Relaxed structures from a DFT study of the reaction SiH3* → SiH2* + H* (decomposition of an adsorbed fragment; the group's H moves to a surface Si atom that is three or more bonds from its site, and its Si atom bonds to a surface Si atom that is two bonds from its site) at the two atoms of one dimer (Si-SiH3 and Si-H) on otherwise clean Si(001)-2×1, with one P atom in the nearest like top site that isn't bonded to the site

They can include metastable forms and reference structures, such as a clean host or a free molecule. Learned potentials proposed many of the starting structures, and made any amorphous part.

A slab (H36PSi112, net moment 1 μB), relaxed in r2SCAN+rVV10 with the first 64 atoms held:
149
Lattice="15.3748 0 0 0 15.3748 0 0 0 25" pbc="T T F"
H 1.922 0.789 6
H 5.766 0.789 6
H 9.609 0.789 6
H 13.453 0.789 6
H 1.922 3.055 6
H 5.766 3.055 6
H 9.609 3.055 6
H 13.453 3.055 6
H 1.922 4.633 6
H 5.766 4.633 6
H 9.609 4.633 6
H 13.453 4.633 6
H 1.922 6.899 6
H 5.766 6.899 6
H 9.609 6.899 6
H 13.453 6.899 6
H 1.922 8.476 6
H 5.766 8.476 6
H 9.609 8.476 6
H 13.453 8.476 6
H 1.922 10.742 6
H 5.766 10.742 6
H 9.609 10.742 6
H 13.453 10.742 6
H 1.922 12.32 6
H 5.766 12.32 6
H 9.609 12.32 6
H 13.453 12.32 6
H 1.922 14.586 6
H 5.766 14.586 6
H 9.609 14.586 6
H 13.453 14.586 6
Si 1.922 1.922 6.968
Si 5.766 1.922 6.968
Si 9.609 1.922 6.968
Si 13.453 1.922 6.968
Si 1.922 5.766 6.968
Si 5.766 5.766 6.968
Si 9.609 5.766 6.968
Si 13.453 5.766 6.968
Si 1.922 9.609 6.968
Si 5.766 9.609 6.968
Si 9.609 9.609 6.968
Si 13.453 9.609 6.968
Si 1.922 13.453 6.968
Si 5.766 13.453 6.968
Si 9.609 13.453 6.968
Si 13.453 13.453 6.968
Si 0 1.922 8.327
Si 3.844 1.922 8.327
Si 7.687 1.922 8.327
Si 11.531 1.922 8.327
Si 0 5.766 8.327
Si 3.844 5.766 8.327
Si 7.687 5.766 8.327
Si 11.531 5.766 8.327
Si 0 9.609 8.327
Si 3.844 9.609 8.327
Si 7.687 9.609 8.327
Si 11.531 9.609 8.327
Si 0 13.453 8.327
Si 3.844 13.453 8.327
Si 7.687 13.453 8.327
Si 11.531 13.453 8.327
Si 3.876 0 9.701
Si 15.31 0 9.683
Si 3.897 3.845 9.682
Si 7.655 3.847 9.682
Si 15.345 3.845 9.691
Si 11.567 3.853 9.693
Si 3.866 7.677 9.68
Si 7.64 7.684 9.679
Si 11.58 7.675 9.662
Si 15.326 7.683 9.677
Si 3.899 11.539 9.669
Si 7.67 11.535 9.678
Si 11.601 11.543 9.67
Si 15.36 11.533 9.685
Si 7.635 15.371 9.701
Si 11.525 15.366 9.706
Si 1.892 0.002 10.94
Si 1.943 3.843 10.943
Si 1.902 7.686 10.941
Si 9.623 7.661 10.9
Si 1.954 11.533 10.94
Si 9.648 11.568 10.917
Si 9.603 3.876 10.96
Si 9.568 15.346 11.01
Si 13.417 0.001 11.142
Si 5.78 3.845 11.141
Si 13.458 3.85 11.147
Si 5.746 7.659 11.128
Si 13.445 7.675 11.129
Si 13.481 11.534 11.136
Si 5.778 11.552 11.114
Si 5.759 0 11.18
Si 9.712 9.608 12.12
Si 1.914 1.921 12.271
Si 9.57 1.944 12.254
Si 1.914 5.765 12.27
Si 9.574 5.802 12.294
Si 1.944 9.61 12.265
Si 1.915 13.455 12.266
Si 9.544 13.408 12.362
Si 5.745 9.608 12.46
Si 13.492 9.601 12.52
Si 5.773 1.946 12.576
Si 13.44 1.926 12.552
Si 5.771 5.751 12.575
Si 13.431 5.767 12.563
Si 5.771 13.436 12.586
Si 13.454 13.452 12.552
Si 7.861 9.582 13.469
Si 11.448 9.59 13.708
Si 0.095 1.814 13.806
Si 3.73 2.033 13.809
Si 7.829 1.977 13.804
Si 11.382 1.973 13.77
Si 3.731 5.649 13.804
Si 11.369 5.78 13.792
Si 0.096 5.878 13.805
Si 0.127 9.499 13.793
Si 3.765 9.716 13.797
Si 3.726 13.343 13.802
Si 11.429 13.389 13.824
Si 0.105 13.561 13.808
Si 7.804 5.753 13.855
Si 7.758 13.423 13.933
Si 2.85 0.001 14.542
Si 0.977 3.846 14.539
Si 2.87 7.689 14.53
Si 0.997 11.53 14.534
Si 10.463 15.365 14.569
Si 10.738 11.446 14.929
Si 10.614 3.869 14.966
Si 10.777 7.731 14.97
Si 8.379 7.841 14.978
Si 8.35 11.314 14.995
P 8.288 3.859 15.092
Si 8.259 0.044 15.158
Si 0.623 0.002 15.267
Si 3.197 3.843 15.267
Si 0.646 7.692 15.259
Si 3.222 11.527 15.259
H 11.096 3.842 16.375
H 11.33 7.768 16.356
H 6.125 9.564 16.399
Si 7.616 9.562 16.486
H 7.997 9.552 17.927

A slab (H36PSi112, net moment 1 μB), relaxed in r2SCAN+rVV10 with the first 64 atoms held:
149
Lattice="15.3748 0 0 0 15.3748 0 0 0 25" pbc="T T F"
H 1.922 0.789 6
H 5.766 0.789 6
H 9.609 0.789 6
H 13.453 0.789 6
H 1.922 3.055 6
H 5.766 3.055 6
H 9.609 3.055 6
H 13.453 3.055 6
H 1.922 4.633 6
H 5.766 4.633 6
H 9.609 4.633 6
H 13.453 4.633 6
H 1.922 6.899 6
H 5.766 6.899 6
H 9.609 6.899 6
H 13.453 6.899 6
H 1.922 8.476 6
H 5.766 8.476 6
H 9.609 8.476 6
H 13.453 8.476 6
H 1.922 10.742 6
H 5.766 10.742 6
H 9.609 10.742 6
H 13.453 10.742 6
H 1.922 12.32 6
H 5.766 12.32 6
H 9.609 12.32 6
H 13.453 12.32 6
H 1.922 14.586 6
H 5.766 14.586 6
H 9.609 14.586 6
H 13.453 14.586 6
Si 1.922 1.922 6.968
Si 5.766 1.922 6.968
Si 9.609 1.922 6.968
Si 13.453 1.922 6.968
Si 1.922 5.766 6.968
Si 5.766 5.766 6.968
Si 9.609 5.766 6.968
Si 13.453 5.766 6.968
Si 1.922 9.609 6.968
Si 5.766 9.609 6.968
Si 9.609 9.609 6.968
Si 13.453 9.609 6.968
Si 1.922 13.453 6.968
Si 5.766 13.453 6.968
Si 9.609 13.453 6.968
Si 13.453 13.453 6.968
Si 0 1.922 8.327
Si 3.844 1.922 8.327
Si 7.687 1.922 8.327
Si 11.531 1.922 8.327
Si 0 5.766 8.327
Si 3.844 5.766 8.327
Si 7.687 5.766 8.327
Si 11.531 5.766 8.327
Si 0 9.609 8.327
Si 3.844 9.609 8.327
Si 7.687 9.609 8.327
Si 11.531 9.609 8.327
Si 0 13.453 8.327
Si 3.844 13.453 8.327
Si 7.687 13.453 8.327
Si 11.531 13.453 8.327
Si 3.876 -0.001 9.7
Si 15.312 0 9.683
Si 3.893 3.847 9.688
Si 7.656 3.846 9.685
Si 15.348 3.844 9.693
Si 11.561 3.85 9.693
Si 3.872 7.678 9.677
Si 7.638 7.684 9.676
Si 11.578 7.676 9.66
Si 15.335 7.684 9.674
Si 3.892 11.538 9.674
Si 7.667 11.536 9.678
Si 11.596 11.544 9.668
Si 15.363 11.534 9.686
Si 7.636 15.371 9.699
Si 11.526 15.366 9.707
Si 1.893 0.003 10.939
Si 1.91 7.686 10.938
Si 9.621 7.662 10.897
Si 9.645 11.569 10.916
Si 1.938 3.848 10.959
Si 9.603 3.873 10.97
Si 1.949 11.529 10.957
Si 9.567 15.346 11.01
Si 13.421 0 11.143
Si 5.78 3.846 11.144
Si 13.454 3.841 11.139
Si 5.749 7.661 11.129
Si 13.451 7.678 11.117
Si 13.477 11.544 11.126
Si 5.776 11.55 11.115
Si 5.76 -0.001 11.177
Si 9.71 9.609 12.117
Si 1.918 1.917 12.277
Si 9.572 1.938 12.265
Si 1.951 5.778 12.274
Si 9.571 5.806 12.295
Si 1.981 9.598 12.269
Si 1.917 13.461 12.273
Si 9.543 13.408 12.36
Si 13.419 5.764 12.539
Si 5.742 9.611 12.464
Si 13.474 9.608 12.499
Si 5.776 1.941 12.574
Si 13.45 1.924 12.555
Si 5.767 5.752 12.577
Si 5.775 13.438 12.583
Si 13.458 13.453 12.556
Si 7.86 9.584 13.465
Si 11.444 9.597 13.704
Si 0.102 1.802 13.816
Si 3.738 2.025 13.811
Si 7.826 1.961 13.807
Si 11.397 1.96 13.777
Si 3.727 5.703 13.803
Si 0.085 5.802 13.766
Si 11.377 5.795 13.787
Si 0.114 9.574 13.751
Si 3.762 9.665 13.797
Si 3.735 13.352 13.804
Si 11.43 13.391 13.819
Si 0.109 13.573 13.818
Si 7.8 5.764 13.853
Si 7.76 13.427 13.931
Si 1.021 3.814 14.54
Si 1.04 11.562 14.533
Si 2.853 0 14.55
Si 10.467 15.361 14.58
Si 10.6 3.869 14.894
Si 0.824 7.69 14.944
Si 10.738 11.452 14.925
Si 3.223 7.688 14.974
Si 10.782 7.74 14.972
Si 8.383 7.847 14.978
Si 8.352 11.317 14.989
P 8.301 3.859 15.076
Si 8.258 0.038 15.17
Si 3.231 3.859 15.234
Si 3.254 11.512 15.226
Si 0.625 0.001 15.283
H 3.706 7.689 16.385
H 11.34 7.776 16.356
H 6.127 9.57 16.394
Si 7.618 9.569 16.483
H 8 9.561 17.924
